Relaxed surfaces of Sb2Te3 (R-3m)

Miller indices refer to the conventional cell with roughly a = 4.3 Å, c = 30.4 Å. A slab's termination, or an adsorbate's site, needn't be the most stable one. Unless it was free, the lattice is the bulk crystal's, which may come from another functional.

A (11-29) slab (12 Sb and 18 Te atoms), relaxed in r2SCAN+D4:
30
Lattice="7.426 0 0 -1.2377 12.2284 0 0 0 24.9618" pbc="T T F"
Sb -0.099 10.729 7.451
Te 6.355 8.106 7.696
Te 0.154 3.403 7.934
Te 4.939 12.028 8.089
Sb 5.145 4.587 8.837
Sb 3.838 9.486 8.852
Te 3.766 2.198 9.62
Te 2.454 6.602 9.714
Te 1.254 10.853 9.977
Sb 1.346 3.624 10.447
Sb 0.042 8.194 10.602
Te 6.133 5.407 11.356
Te 4.857 9.689 11.491
Te 0.075 1.18 11.608
Sb 3.539 7.175 12.332
Sb 5.124 2.625 12.63
Te 1.162 8.621 13.354
Te 3.807 0.111 13.471
Te 2.53 4.393 13.606
Sb 1.195 1.606 14.359
Sb -0.108 6.176 14.515
Te 6.172 11.175 14.985
Te 6.209 3.198 15.248
Te 4.898 7.602 15.342
Sb 4.826 0.314 16.11
Sb 3.519 5.213 16.125
Te 2.487 10.001 16.873
Te 1.083 6.397 17.027
Te 2.308 1.694 17.265
Sb 0.099 11.3 17.511

A (11-29) slab (18 Sb and 27 Te atoms), relaxed in r2SCAN+D4:
45
Lattice="7.426 0 0 -1.2377 12.2284 0 0 0 30.4317" pbc="T T F"
Sb -0.12 10.687 7.487
Te 6.354 8.06 7.781
Te 0.157 3.415 7.874
Te 4.931 11.99 8.13
Sb 5.229 4.588 8.789
Sb 3.849 9.447 8.957
Te 3.761 2.216 9.661
Te 2.443 6.575 9.69
Te 1.248 10.832 10.008
Sb 1.317 3.717 10.506
Sb 0.08 8.175 10.643
Te 6.151 5.349 11.384
Te 0.019 1.164 11.532
Te 4.879 9.641 11.584
Sb 4.957 2.573 12.424
Sb 3.579 7.063 12.392
Te 3.7 0.013 13.34
Te 2.478 4.293 13.381
Te 1.242 8.567 13.437
Sb 1.196 1.488 14.227
Sb 0.006 6.108 14.481
Te 6.169 11.169 15.148
Te 6.188 3.209 15.216
Te 4.97 7.478 15.283
Sb 4.945 0.31 15.951
Sb 3.755 4.93 16.205
Te 2.471 10.079 16.995
Te 2.472 2.125 17.051
Te 1.251 6.405 17.091
Sb -0.006 3.845 18.007
Sb 0.134 11.584 18.04
Te 6.26 9.005 18.848
Te 4.931 5.254 18.9
Te 6.225 1.069 19.048
Sb 3.633 10.472 19.789
Sb 3.634 2.701 19.926
Te 2.465 7.814 20.423
Te 1.27 12.072 20.741
Te 1.19 4.202 20.771
Sb -0.136 9.2 21.475
Sb 7.148 1.83 21.643
Te 6.208 6.657 22.301
Te 4.793 3.003 22.558
Te 4.785 10.587 22.65
Sb 3.833 7.959 22.945

A (12-32) slab (16 Sb and 24 Te atoms), relaxed in r2SCAN+D4:
40
Lattice="11.3434 0 0 -4.8615 10.4426 0 0 0 25.2699" pbc="T T F"
Te 9.604 3.682 7.227
Sb 0.557 2.001 7.575
Te -1.571 10.321 7.589
Sb 1.089 8.144 8.277
Te 3.461 6.57 8.437
Te 5.604 3.487 8.488
Te 5.703 10.263 8.739
Sb 8.008 2.065 8.858
Sb -3.166 8.646 9.222
Te -0.692 6.453 9.77
Sb 4.072 1.508 9.911
Te 1.604 3.242 9.929
Te 1.653 9.867 10.433
Sb 4.145 7.656 10.934
Te 6.565 6.185 11.259
Te 8.873 3.171 11.406
Sb -0.01 1.392 11.655
Te -2.479 9.756 11.762
Sb 0.114 7.72 12.185
Te 4.809 3.003 12.645
Te 2.484 6.057 12.625
Sb 7.178 1.339 13.085
Te 4.91 9.746 13.507
Sb 7.302 7.668 13.615
Te -1.581 5.888 13.864
Te 0.727 2.875 14.011
Sb 3.147 1.404 14.336
Te 0.778 9.636 14.837
Te 5.688 5.817 15.341
Sb 3.22 7.552 15.359
Te 7.984 2.606 15.5
Sb 10.458 0.413 16.048
Sb -0.716 6.994 16.412
Te -3.272 9.239 16.531
Te 3.831 2.49 16.833
Te 1.689 5.572 16.781
Sb 6.204 0.916 16.993
Sb 6.735 7.058 17.695
Te 4.001 9.181 17.681
Te -2.311 5.378 18.043

A (01-18) slab (12 Sb and 18 Te atoms), relaxed in r2SCAN+D4:
30
Lattice="4.2874 0 0 0 14.36 0 0 0 29.2039" pbc="T T F"
Te 0 4.731 7.188
Sb 2.144 6.905 7.586
Te 0 9.167 7.762
Sb 2.144 11.772 8.395
Te 0 13.678 8.57
Te 2.144 2.095 9.852
Sb 0 4.131 9.975
Te 2.144 6.559 10.399
Sb 0 8.926 10.678
Te 2.144 10.993 11.145
Te 0 14.069 12.556
Sb 2.144 1.862 12.904
Te 0 4.106 13.223
Sb 2.144 6.521 13.836
Te 0 8.531 13.915
Te 2.144 11.508 15.289
Sb 0 13.518 15.368
Te 2.144 1.573 15.981
Sb 0 3.817 16.3
Te 2.144 5.97 16.648
Te 0 9.046 18.059
Sb 2.144 11.113 18.526
Te 0 13.479 18.805
Sb 2.144 1.547 19.229
Te 0 3.583 19.352
Te 2.144 6.361 20.634
Sb 0 8.267 20.809
Te 2.144 10.872 21.442
Sb 0 13.133 21.618
Te 2.144 0.948 22.016

A (12-38) slab (16 Sb and 24 Te atoms), relaxed in r2SCAN+D4:
40
Lattice="11.3434 0 0 3.241 11.0534 0 0 0 24.2491" pbc="T T F"
Te 6.568 10.123 7.314
Te 11.619 6.312 7.368
Sb 9.228 7.888 7.518
Sb 0.558 1.194 7.819
Te 9.658 2.938 7.979
Te 13.815 9.844 8.428
Te 7.425 5.916 8.528
Sb 4.939 8.162 8.512
Te 5.607 2.386 8.999
Sb 8.032 0.952 9.1
Sb 4.103 0.116 9.96
Te 3.319 5.306 9.999
Sb 12.25 6.803 10.048
Te 9.772 9.072 10.032
Te 1.61 1.812 10.402
Sb 8.211 6.555 11.211
Te 5.625 8.651 11.24
Te 10.579 4.852 11.335
Sb 3.209 10.693 11.623
Te 8.864 1.429 11.853
Te 6.531 4.398 12.396
Sb 4.084 6.187 12.626
Te 4.816 0.975 12.915
Te 13.011 8.229 13.009
Sb 10.424 10.325 13.038
Te 2.441 4.015 13.847
Te 8.863 7.809 14.217
Sb 6.386 10.077 14.201
Te 0.732 0.521 14.25
Sb 11.292 5.711 14.289
Sb 7.363 4.874 15.15
Te 9.787 3.44 15.25
Sb 13.697 8.718 15.737
Te 11.21 10.964 15.722
Te 4.82 7.036 15.821
Te 5.736 2.889 16.27
Sb 3.493 4.633 16.43
Sb 9.408 8.993 16.731
Te 12.068 6.757 16.936
Te 7.017 10.568 16.881

A (12-35) slab (16 Sb and 24 Te atoms), relaxed in r2SCAN+D4:
40
Lattice="10.6911 0 0 0.8597 11.3108 0 0 0 24.0787" pbc="T T F"
Te 9.88 4.876 7.096
Sb 1.529 7.452 7.333
Te 3.462 9.563 7.267
Te 5.706 0.178 7.523
Sb 7.54 2.392 7.53
Te 10.037 8.966 8.23
Te 2.509 2.306 8.432
Sb 8.177 6.626 8.513
Sb 0.92 0.002 8.666
Te 5.804 4.318 8.713
Sb 0.462 3.95 9.587
Te 2.386 6.306 9.803
Te 8.909 1.69 9.901
Sb 7.298 10.726 10.114
Te 5.602 8.439 10.263
Te 8.928 5.886 11.17
Sb 6.636 3.46 11.327
Sb 11.185 8.109 11.333
Te 2.495 10.422 11.357
Te 4.798 1.226 11.625
Te 1.594 3.163 12.454
Te 4.757 5.278 12.722
Sb 6.759 7.591 12.746
Sb 10.448 0.929 12.752
Te 9.016 9.814 12.909
Te 1.651 7.262 13.816
Sb 10.645 4.974 13.964
Te 8.174 2.7 14.177
Te 4.867 9.395 14.276
Sb 5.931 0.439 14.492
Te 0.589 0.072 15.365
Sb 5.473 4.387 15.413
Te 3.884 2.084 15.647
Sb 9.767 9.074 15.566
Te 7.906 6.735 15.849
Sb 9.544 1.998 16.549
Te 0.686 4.211 16.556
Sb 5.723 8.249 16.745
Te 3.79 6.137 16.812
Te 8.063 10.825 16.982

A (1 2 -3 14) slab (18 Sb and 27 Te atoms), relaxed in r2SCAN+D4:
45
Lattice="11.3434 0 0 0 12.2908 0 0 0 26.11" pbc="T T F"
Te 0.154 5.323 7.3
Sb 9.272 6.973 7.826
Te 6.597 9.313 8.212
Te 7.426 4.886 8.452
Sb 5.05 7.058 8.922
Sb 3.797 11.241 9.027
Te 2.494 8.728 9.232
Te 1.524 0.607 9.439
Te 3.321 4.015 9.6
Sb 0.875 5.485 10.025
Sb 11.213 10.726 10.135
Te 9.816 7.651 10.513
Te 8.818 12.199 10.479
Te 10.577 3.237 10.941
Sb 7.354 9.791 10.982
Sb 8.126 4.896 11.231
Te 5.649 7.016 11.703
Te 4.847 11.355 11.684
Te 6.482 2.636 11.92
Sb 4.085 4.324 12.307
Sb 3.14 8.936 12.308
Te 0.76 10.665 12.878
Te 1.62 6.308 13.055
Te 2.481 1.952 13.232
Sb 0.101 3.681 13.802
Sb 10.5 8.293 13.803
Te 8.102 9.981 14.19
Te 9.737 1.262 14.426
Te 8.935 5.601 14.407
Sb 6.458 7.721 14.879
Sb 7.23 2.826 15.128
Te 4.008 9.38 15.169
Te 5.766 0.418 15.631
Te 4.768 4.966 15.597
Sb 3.372 1.891 15.975
Sb 2.366 7.132 16.085
Te 11.263 8.602 16.51
Te 1.717 12.01 16.671
Te 0.747 3.889 16.878
Sb 10.787 1.376 17.083
Sb 9.534 5.559 17.188
Te 7.158 7.731 17.658
Te 7.987 3.304 17.898
Sb 5.312 5.644 18.284
Te 3.087 7.294 18.81

A (1 2 -3 11) slab (18 Sb and 27 Te atoms), relaxed in r2SCAN+D4:
45
Lattice="11.3434 0 0 -4.0512 11.604 0 0 0 25.9221" pbc="T T F"
Te 0.144 5.718 7.332
Sb -2.084 7.415 7.698
Te 6.581 9.73 7.808
Sb 7.879 0.157 8.476
Te 7.43 5.381 8.512
Te 5.616 1.872 8.696
Sb 5.045 7.586 8.743
Te 2.498 9.295 8.923
Sb -0.099 11.396 9.639
Te 3.275 4.582 9.741
Te 1.53 1.222 9.857
Sb 0.871 6.13 10.025
Te -1.515 8.373 10.307
Sb 7.396 10.438 10.552
Te 8.913 0.498 11.121
Te -0.782 3.997 11.15
Sb 8.118 5.692 11.296
Te 5.632 7.803 11.535
Sb 3.149 9.791 11.966
Te 6.505 3.527 12.281
Sb 4.062 5.197 12.405
Te 0.783 11.59 12.376
Te 1.62 7.248 12.961
Te 2.458 2.905 13.546
Sb -0.821 9.298 13.517
Te -3.264 10.969 13.641
Sb 0.092 4.704 13.956
Te 8.952 6.692 14.387
Sb 6.466 8.803 14.626
Te 9.722 2.393 14.801
Te 4.023 10.498 14.773
Sb 7.188 4.057 15.37
Te 4.756 6.123 15.616
Sb 2.37 8.366 15.897
Te 5.762 1.669 16.065
Te -0.034 9.913 16.182
Sb 3.34 3.099 16.283
Te 0.743 5.201 16.999
Te 1.676 1.02 17.226
Sb -1.804 6.909 17.179
Sb -0.587 2.735 17.446
Te 7.155 9.114 17.41
Te 8.003 4.765 18.114
Sb 5.325 7.08 18.224
Te 3.097 8.777 18.59

A (01-15) slab (10 Sb and 15 Te atoms), relaxed in r2SCAN+D4:
25
Lattice="4.2874 0 0 2.1437 12.1024 0 0 0 27.5433" pbc="T T F"
Te 2.144 9.023 7.238
Te 2.144 4.433 7.3
Sb 4.287 7.114 7.413
Sb 4.286 2.222 7.623
Te 2.143 0.003 7.738
Sb 2.143 4.82 10.254
Te 4.29 6.91 10.274
Te 4.287 2.446 10.464
Sb 2.143 0.065 10.614
Te 2.139 10.088 10.897
Te 2.142 5.12 13.378
Te 2.144 0.711 13.772
Sb 4.288 3.093 13.752
Sb 2.143 10.431 13.791
Te 4.289 8.404 14.165
Te 4.292 3.436 16.646
Sb 2.144 1.357 16.929
Te 2.144 11.078 17.079
Te 2.141 6.615 17.27
Sb 4.289 8.704 17.29
Te 2.144 1.418 19.805
Sb 2.145 11.302 19.92
Sb 2.144 6.41 20.13
Te 4.287 9.091 20.243
Te 4.287 4.501 20.305

A (10-14) slab (10 Sb and 15 Te atoms), relaxed in r2SCAN+D4:
25
Lattice="4.2874 0 0 0 11.5188 0 0 0 35.3166" pbc="T T F"
Te 0 11.192 7.12
Sb 2.144 10.136 8.685
Te 2.144 0.78 10.558
Te 0 8.436 10.846
Sb 0 11.083 12.249
Sb 2.144 7.41 12.805
Te 0 2.254 13.837
Te 2.144 9.846 14.294
Te 0 6.207 14.704
Sb 2.144 1.376 15.705
Sb 0 8.577 16.312
Te 2.144 3.914 17.143
Te 0 0 17.658
Te 2.144 7.605 18.174
Sb 0 2.942 19.005
Sb 2.144 10.143 19.611
Te 0 5.311 20.613
Te 2.144 1.672 21.022
Te 0 9.265 21.48
Sb 2.144 4.108 22.511
Sb 0 0.436 23.068
Te 0 3.083 24.471
Te 2.144 10.739 24.758
Sb 2.144 1.383 26.632
Te 0 0.327 28.196

A (1 2 -3 14) slab (18 Sb and 27 Te atoms), relaxed in r2SCAN+D4:
45
Lattice="11.3434 0 0 0 12.2908 0 0 0 24.8386" pbc="T T F"
Te 10.118 8.174 7.426
Sb 11.176 10.732 7.378
Te 8.834 12.254 7.722
Te 10.699 3.346 7.879
Sb 7.332 9.915 8.269
Sb 8.271 4.787 8.371
Te 4.928 11.432 8.734
Te 5.67 7.033 8.815
Te 6.482 2.622 8.99
Sb 3.398 9.094 9.325
Sb 4.189 4.315 9.563
Te 1.613 6.241 10.012
Te 2.58 1.889 10.124
Te 0.821 10.712 10.088
Sb 10.602 8.222 10.429
Sb 0.169 3.44 10.548
Te 8.922 5.512 11.012
Te 8.098 9.867 11.023
Te 9.765 1.13 11.452
Sb 6.451 7.477 11.567
Sb 7.472 2.815 12.068
Te 3.98 9.17 12.1
Te 4.861 4.813 12.419
Te 5.743 0.456 12.738
Sb 2.251 6.811 12.771
Sb 3.272 2.149 13.272
Te 11.301 8.496 13.387
Te 0.801 4.113 13.827
Te 1.625 12.049 13.815
Sb 9.554 6.186 14.291
Sb 10.464 1.404 14.41
Te 7.143 7.737 14.714
Te 8.11 3.384 14.826
Te 8.902 11.204 14.75
Sb 5.534 5.311 15.276
Sb 6.325 0.532 15.513
Te 3.241 7.004 15.848
Te 4.053 2.593 16.024
Te 4.795 10.485 16.105
Sb 1.452 4.839 16.468
Sb 2.391 12.002 16.569
Te 10.367 6.279 16.96
Te 0.889 9.663 17.117
Te 10.948 1.452 17.413
Sb 9.89 11.184 17.461

A (1 2 -3 14) slab (28 Sb and 42 Te atoms), relaxed in r2SCAN+D4:
70
Lattice="11.3434 0 0 0 12.2908 0 0 0 30.7764" pbc="T T F"
Te 10.124 8.143 7.493
Sb 11.208 10.694 7.469
Te 10.726 3.272 7.752
Te 8.852 12.212 7.759
Sb 8.384 4.713 8.297
Sb 7.346 9.889 8.338
Te 5.675 7.014 8.744
Te 4.906 11.354 8.72
Te 6.522 2.595 8.895
Sb 3.434 9.002 9.385
Sb 4.236 4.476 9.552
Te 1.599 6.172 9.95
Te 2.526 1.816 10.126
Te 0.816 10.622 10.188
Sb 0.159 3.477 10.511
Sb 10.601 8.143 10.467
Te 8.935 5.397 11.006
Te 8.102 9.789 11.099
Te 9.753 1.045 11.35
Sb 6.474 7.394 11.599
Sb 7.396 2.668 11.824
Te 4.033 9.043 12.167
Te 4.869 4.684 12.302
Te 5.669 0.321 12.463
Sb 2.309 6.592 12.805
Sb 3.171 2.051 12.969
Te 0.017 8.346 13.487
Te 0.807 3.992 13.586
Te 1.627 11.912 13.724
Sb 10.421 1.368 14.214
Sb 9.717 6.054 14.289
Te 8.083 3.243 14.741
Te 7.304 7.731 14.661
Te 8.893 11.211 14.919
Sb 6.478 0.458 15.245
Sb 5.676 5.429 15.531
Te 3.261 6.966 15.857
Te 4.071 2.644 16.035
Te 4.849 10.447 16.115
Sb 2.437 12.124 16.488
Sb 1.733 4.519 16.563
Te 10.527 6.266 17.052
Te 0.003 1.895 17.191
Te 0.794 9.831 17.29
Sb 8.982 3.836 17.807
Sb 9.845 11.586 17.972
Te 6.485 5.566 18.313
Te 7.285 1.203 18.474
Te 8.121 9.134 18.609
Sb 4.758 3.218 18.953
Sb 5.68 10.784 19.178
Te 2.4 4.842 19.427
Te 4.051 8.388 19.678
Te 3.219 0.49 19.771
Sb 0.652 2.41 20.266
Sb 1.553 10.035 20.31
Te 11.338 7.556 20.589
Te 9.628 4.071 20.65
Te 10.555 12.006 20.827
Sb 7.917 1.411 21.225
Sb 8.72 9.176 21.391
Te 5.632 3.292 21.881
Te 6.479 11.164 22.032
Te 7.247 6.823 22.056
Sb 4.808 8.289 22.439
Sb 3.77 1.174 22.479
Te 1.428 2.615 23.024
Te 3.302 5.966 23.017
Sb 0.946 7.484 23.307
Te 2.03 10.035 23.284

A (0 1 -1 11) slab (12 Sb and 18 Te atoms), relaxed in r2SCAN+D4:
30
Lattice="4.2874 0 0 2.1437 17.1326 0 0 0 28.3803" pbc="T T F"
Te 4.288 3.955 7.158
Sb 2.144 6.057 7.896
Te 4.288 8.236 8.418
Te 2.144 0.898 9.381
Sb 2.144 10.725 9.504
Sb 4.288 2.896 9.794
Te 4.288 12.561 10.029
Te 2.144 5.228 10.617
Sb 4.288 7.504 11.279
Te 2.143 15.288 11.682
Te 2.145 9.47 12.079
Sb 2.144 0.218 12.359
Te 4.288 2.386 13.029
Sb 2.144 4.668 13.996
Te 4.287 12.293 14.027
Te 4.288 6.648 14.353
Sb 2.144 14.274 14.384
Te 4.287 16.555 15.351
Sb 4.287 1.591 16.021
Te 2.143 9.472 16.301
Te 2.144 3.654 16.699
Sb 4.287 11.437 17.101
Te 2.143 13.713 17.764
Te 4.286 6.381 18.352
Sb 4.287 16.046 18.586
Sb 2.143 8.217 18.877
Te 4.287 0.911 19
Te 4.287 10.706 19.962
Sb 2.144 12.884 20.484
Te 4.287 14.987 21.222
